Relaxed structures: Fm-3m CaS(100) on P3121 Te(10-10)

10 cells of CaS(100) on 6 of Te(10-10), with [01-3] along [1-210]; the film is strained by −0.6% and −0.7% in the plane and +0.5% along its normal. The learned potential PET-MAD placed the film on the substrate, for up to three pairs of terminations. DFT then relaxed up to 6 Å on each side of the interface, with the rest of the substrate held and the rest of the film rigid, and the same atoms of each slab alone.

The interface (70 Ca, 70 S and 108 Te atoms), relaxed in r2SCAN+rVV10:
248
Lattice="8.9331 0 0 0 17.851 0 0 0 56" pbc="T T F"
Te 2.749 5.838 7.207
Te 7.215 5.838 7.207
Te 2.749 11.788 7.207
Te 7.215 11.788 7.207
Te 2.749 17.738 7.207
Te 7.215 17.738 7.207
Te 1.069 1.902 8.119
Te 5.535 1.902 8.119
Te 1.069 7.852 8.119
Te 5.535 7.852 8.119
Te 1.069 13.802 8.119
Te 5.535 13.802 8.119
Te 2.817 3.876 9.231
Te 7.284 3.876 9.231
Te 2.817 9.826 9.231
Te 7.284 9.826 9.231
Te 2.817 15.777 9.231
Te 7.284 15.777 9.231
Te 0.573 5.936 11.127
Te 5.039 5.936 11.127
Te 0.573 11.886 11.127
Te 5.039 11.886 11.127
Te 0.573 17.837 11.127
Te 5.039 17.837 11.127
Te 3.282 1.983 12.14
Te 7.748 1.983 12.14
Te 3.282 7.934 12.14
Te 7.748 7.934 12.14
Te 3.282 13.884 12.14
Te 7.748 13.884 12.14
Te 0.592 3.967 13.166
Te 5.059 3.967 13.166
Te 0.592 9.917 13.166
Te 5.059 9.917 13.166
Te 0.592 15.868 13.166
Te 5.059 15.868 13.166
Te 2.826 0 14.982
Te 7.292 0 14.982
Te 2.826 5.95 14.982
Te 7.292 5.95 14.982
Te 2.826 11.901 14.982
Te 7.292 11.901 14.982
Te 1.048 1.983 16.009
Te 5.515 1.983 16.009
Te 1.048 7.934 16.009
Te 5.515 7.934 16.009
Te 1.048 13.884 16.009
Te 5.515 13.884 16.009
Te 2.826 3.967 17.035
Te 7.292 3.967 17.035
Te 2.826 9.917 17.035
Te 7.292 9.917 17.035
Te 2.826 15.868 17.035
Te 7.292 15.868 17.035
Te 0.592 0 18.851
Te 5.059 0 18.851
Te 0.592 5.95 18.851
Te 5.059 5.95 18.851
Te 0.592 11.901 18.851
Te 5.059 11.901 18.851
Te 3.282 1.983 19.877
Te 7.748 1.983 19.877
Te 3.282 7.934 19.877
Te 7.748 7.934 19.877
Te 3.282 13.884 19.877
Te 7.748 13.884 19.877
Te 0.592 3.967 20.903
Te 5.059 3.967 20.903
Te 0.592 9.917 20.903
Te 5.059 9.917 20.903
Te 0.592 15.868 20.903
Te 5.059 15.868 20.903
Te 2.826 0 22.719
Te 7.292 0 22.719
Te 2.826 5.95 22.719
Te 7.292 5.95 22.719
Te 2.826 11.901 22.719
Te 7.292 11.901 22.719
Te 1.048 1.983 23.745
Te 5.515 1.983 23.745
Te 1.048 7.934 23.745
Te 5.515 7.934 23.745
Te 1.048 13.884 23.745
Te 5.515 13.884 23.745
Te 2.813 9.916 24.747
Te 2.846 3.953 24.757
Te 7.288 3.977 24.757
Te 7.274 9.92 24.76
Te 2.778 15.893 24.787
Te 7.261 15.873 24.783
Te 4.988 0.016 26.636
Te 0.392 0.073 26.579
Te 0.729 5.936 26.572
Te 0.585 11.977 26.577
Te 5.007 11.986 26.604
Te 5.154 5.902 26.848
Te 3.14 1.924 27.551
Te 7.874 7.882 27.62
Te 7.636 2.038 27.742
Te 7.709 13.876 27.65
Te 3.232 13.905 27.771
Te 3.528 7.997 27.89
Te 0.709 9.89 28.473
Te 5.386 10.019 28.557
Te 0.456 15.938 28.599
Te 0.295 4.162 28.721
Te 4.995 15.922 28.703
Te 4.587 3.953 28.834
S 1.466 7.132 31.626
Ca 0.597 0.875 31.739
S 3.282 1.803 31.652
Ca 5.972 2.656 31.749
Ca 2.399 4.473 31.703
S 5.094 5.388 31.715
Ca 7.75 6.261 31.68
Ca 4.123 8.047 31.69
S 6.815 8.914 31.665
S 3.229 10.714 31.713
Ca 5.93 11.591 31.713
S 8.617 12.516 31.667
Ca 2.373 13.364 31.705
S 5.06 14.271 31.651
Ca 7.735 15.174 31.715
S 1.516 16.059 31.729
Ca 4.171 16.978 31.739
S 6.852 17.848 31.672
S 8.637 3.53 31.755
Ca 0.558 9.843 31.755
S 0.598 0.89 34.534
Ca 3.275 1.792 34.515
S 5.954 2.679 34.539
S 2.385 4.466 34.522
Ca 5.064 5.365 34.531
S 7.741 6.248 34.518
Ca 1.478 7.141 34.5
S 4.151 8.031 34.522
Ca 6.827 8.921 34.512
S 0.573 9.814 34.545
Ca 3.26 10.71 34.52
S 5.944 11.605 34.525
Ca 8.625 12.499 34.507
S 2.377 13.391 34.528
Ca 5.054 14.28 34.514
S 7.733 15.176 34.529
Ca 1.486 16.058 34.542
S 4.167 16.962 34.538
Ca 6.848 17.848 34.518
Ca 8.639 3.574 34.551
S 6.842 0.001 37.369
Ca 0.589 0.894 37.369
S 3.269 1.786 37.369
Ca 5.949 2.679 37.369
S 8.629 3.571 37.369
Ca 2.375 4.464 37.369
S 5.055 5.356 37.369
Ca 7.735 6.249 37.369
S 1.482 7.141 37.369
Ca 4.162 8.034 37.369
S 6.842 8.927 37.369
Ca 0.589 9.819 37.369
S 3.269 10.712 37.369
Ca 5.949 11.604 37.369
S 8.629 12.497 37.369
Ca 2.375 13.389 37.369
S 5.055 14.282 37.369
Ca 7.735 15.174 37.369
S 1.482 16.067 37.369
Ca 4.162 16.959 37.369
Ca 6.842 0.001 40.225
S 0.589 0.894 40.225
Ca 3.269 1.786 40.225
S 5.949 2.679 40.225
Ca 8.629 3.571 40.225
S 2.375 4.464 40.225
Ca 5.055 5.356 40.225
S 7.735 6.249 40.225
Ca 1.482 7.141 40.225
S 4.162 8.034 40.225
Ca 6.842 8.927 40.225
S 0.589 9.819 40.225
Ca 3.269 10.712 40.225
S 5.949 11.604 40.225
Ca 8.629 12.497 40.225
S 2.375 13.389 40.225
Ca 5.055 14.282 40.225
S 7.735 15.174 40.225
Ca 1.482 16.067 40.225
S 4.162 16.959 40.225
S 6.842 0.001 43.08
Ca 0.589 0.894 43.08
S 3.269 1.786 43.08
Ca 5.949 2.679 43.08
S 8.629 3.571 43.08
Ca 2.375 4.464 43.08
S 5.055 5.356 43.08
Ca 7.735 6.249 43.08
S 1.482 7.141 43.08
Ca 4.162 8.034 43.08
S 6.842 8.927 43.08
Ca 0.589 9.819 43.08
S 3.269 10.712 43.08
Ca 5.949 11.604 43.08
S 8.629 12.497 43.08
Ca 2.375 13.389 43.08
S 5.055 14.282 43.08
Ca 7.735 15.174 43.08
S 1.482 16.067 43.08
Ca 4.162 16.959 43.08
Ca 6.844 0.001 45.942
S 0.589 0.894 45.907
Ca 3.271 1.786 45.942
S 5.949 2.679 45.907
Ca 8.63 3.571 45.942
S 2.376 4.465 45.907
Ca 5.057 5.357 45.942
S 7.735 6.25 45.907
Ca 1.484 7.142 45.942
S 4.162 8.035 45.907
Ca 6.844 8.927 45.942
S 0.589 9.82 45.907
Ca 3.271 10.712 45.942
S 5.949 11.605 45.907
Ca 8.63 12.497 45.942
S 2.376 13.39 45.907
Ca 5.057 14.282 45.942
S 7.735 15.175 45.907
Ca 1.484 16.067 45.942
S 4.162 16.96 45.907
Ca 0.591 0.893 48.707
Ca 5.951 2.678 48.707
Ca 2.378 4.463 48.707
Ca 7.738 6.248 48.707
Ca 4.164 8.033 48.707
Ca 0.591 9.818 48.707
Ca 5.951 11.603 48.707
Ca 2.378 13.389 48.707
Ca 7.738 15.174 48.707
Ca 4.164 16.959 48.707
S 6.844 0.001 48.789
S 3.271 1.786 48.789
S 8.631 3.571 48.789
S 5.057 5.357 48.789
S 1.484 7.142 48.789
S 6.844 8.927 48.789
S 3.271 10.712 48.789
S 8.631 12.497 48.789
S 5.057 14.282 48.789
S 1.484 16.067 48.789

The strained slab of Fm-3m CaS(100) alone (70 Ca and 70 S atoms), relaxed in r2SCAN+rVV10:
140
Lattice="8.9331 0 0 0 17.851 0 0 0 30.24" pbc="T T F"
S 6.849 -0.002 6.553
Ca 0.596 0.891 6.647
S 3.276 1.784 6.553
Ca 5.956 2.676 6.647
S 8.636 3.569 6.553
Ca 2.382 4.461 6.647
S 5.062 5.354 6.554
Ca 7.742 6.246 6.647
S 1.489 7.139 6.554
Ca 4.169 8.031 6.647
S 6.849 8.924 6.554
Ca 0.596 9.816 6.647
S 3.276 10.709 6.553
Ca 5.956 11.601 6.647
S 8.636 12.494 6.553
Ca 2.382 13.386 6.647
S 5.062 14.279 6.553
Ca 7.742 15.172 6.647
S 1.489 16.064 6.553
Ca 4.169 16.957 6.647
Ca 6.849 -0.001 9.409
S 0.596 0.891 9.431
Ca 3.276 1.784 9.41
S 5.955 2.676 9.431
Ca 8.636 3.569 9.409
S 2.382 4.462 9.431
Ca 5.062 5.354 9.409
S 7.742 6.247 9.431
Ca 1.489 7.139 9.41
S 4.169 8.032 9.431
Ca 6.849 8.924 9.41
S 0.596 9.817 9.431
Ca 3.276 10.709 9.409
S 5.955 11.602 9.431
Ca 8.635 12.494 9.409
S 2.382 13.387 9.431
Ca 5.062 14.279 9.409
S 7.742 15.172 9.431
Ca 1.489 16.064 9.409
S 4.169 16.957 9.431
S 6.849 -0.001 12.265
Ca 0.596 0.891 12.265
S 3.275 1.784 12.265
Ca 5.955 2.677 12.265
S 8.635 3.569 12.265
Ca 2.382 4.462 12.265
S 5.062 5.354 12.265
Ca 7.742 6.247 12.265
S 1.489 7.139 12.265
Ca 4.169 8.032 12.265
S 6.849 8.925 12.265
Ca 0.596 9.817 12.265
S 3.275 10.71 12.265
Ca 5.955 11.602 12.265
S 8.635 12.495 12.265
Ca 2.382 13.387 12.265
S 5.062 14.28 12.265
Ca 7.742 15.172 12.265
S 1.489 16.065 12.265
Ca 4.169 16.957 12.265
Ca 6.849 -0.001 15.121
S 0.596 0.891 15.121
Ca 3.275 1.784 15.121
S 5.955 2.677 15.121
Ca 8.635 3.569 15.121
S 2.382 4.462 15.121
Ca 5.062 5.354 15.121
S 7.742 6.247 15.121
Ca 1.489 7.139 15.121
S 4.169 8.032 15.121
Ca 6.849 8.925 15.121
S 0.596 9.817 15.121
Ca 3.275 10.71 15.121
S 5.955 11.602 15.121
Ca 8.635 12.495 15.121
S 2.382 13.387 15.121
Ca 5.062 14.28 15.121
S 7.742 15.172 15.121
Ca 1.489 16.065 15.121
S 4.169 16.957 15.121
S 6.849 -0.001 17.976
Ca 0.596 0.891 17.976
S 3.275 1.784 17.976
Ca 5.955 2.677 17.976
S 8.635 3.569 17.976
Ca 2.382 4.462 17.976
S 5.062 5.354 17.976
Ca 7.742 6.247 17.976
S 1.489 7.139 17.976
Ca 4.169 8.032 17.976
S 6.849 8.925 17.976
Ca 0.596 9.817 17.976
S 3.275 10.71 17.976
Ca 5.955 11.602 17.976
S 8.635 12.495 17.976
Ca 2.382 13.387 17.976
S 5.062 14.28 17.976
Ca 7.742 15.172 17.976
S 1.489 16.065 17.976
Ca 4.169 16.957 17.976
Ca 6.85 -0.001 20.838
S 0.596 0.892 20.803
Ca 3.277 1.784 20.838
S 5.955 2.677 20.803
Ca 8.637 3.569 20.838
S 2.382 4.463 20.803
Ca 5.064 5.354 20.838
S 7.742 6.248 20.803
Ca 1.491 7.14 20.838
S 4.169 8.033 20.803
Ca 6.85 8.925 20.838
S 0.596 9.818 20.803
Ca 3.277 10.71 20.838
S 5.955 11.603 20.803
Ca 8.637 12.495 20.838
S 2.382 13.388 20.803
Ca 5.064 14.28 20.838
S 7.742 15.173 20.803
Ca 1.491 16.065 20.838
S 4.169 16.958 20.803
Ca 0.598 0.891 23.603
Ca 5.958 2.676 23.603
Ca 2.384 4.461 23.603
Ca 7.744 6.246 23.603
Ca 4.171 8.031 23.603
Ca 0.598 9.816 23.603
Ca 5.958 11.601 23.603
Ca 2.384 13.386 23.603
Ca 7.744 15.171 23.603
Ca 4.171 16.957 23.603
S 6.851 -0.001 23.685
S 3.277 1.784 23.685
S 8.637 3.569 23.685
S 5.064 5.354 23.685
S 1.491 7.139 23.685
S 6.851 8.925 23.685
S 3.277 10.71 23.685
S 8.637 12.495 23.685
S 5.064 14.28 23.685
S 1.491 16.065 23.685
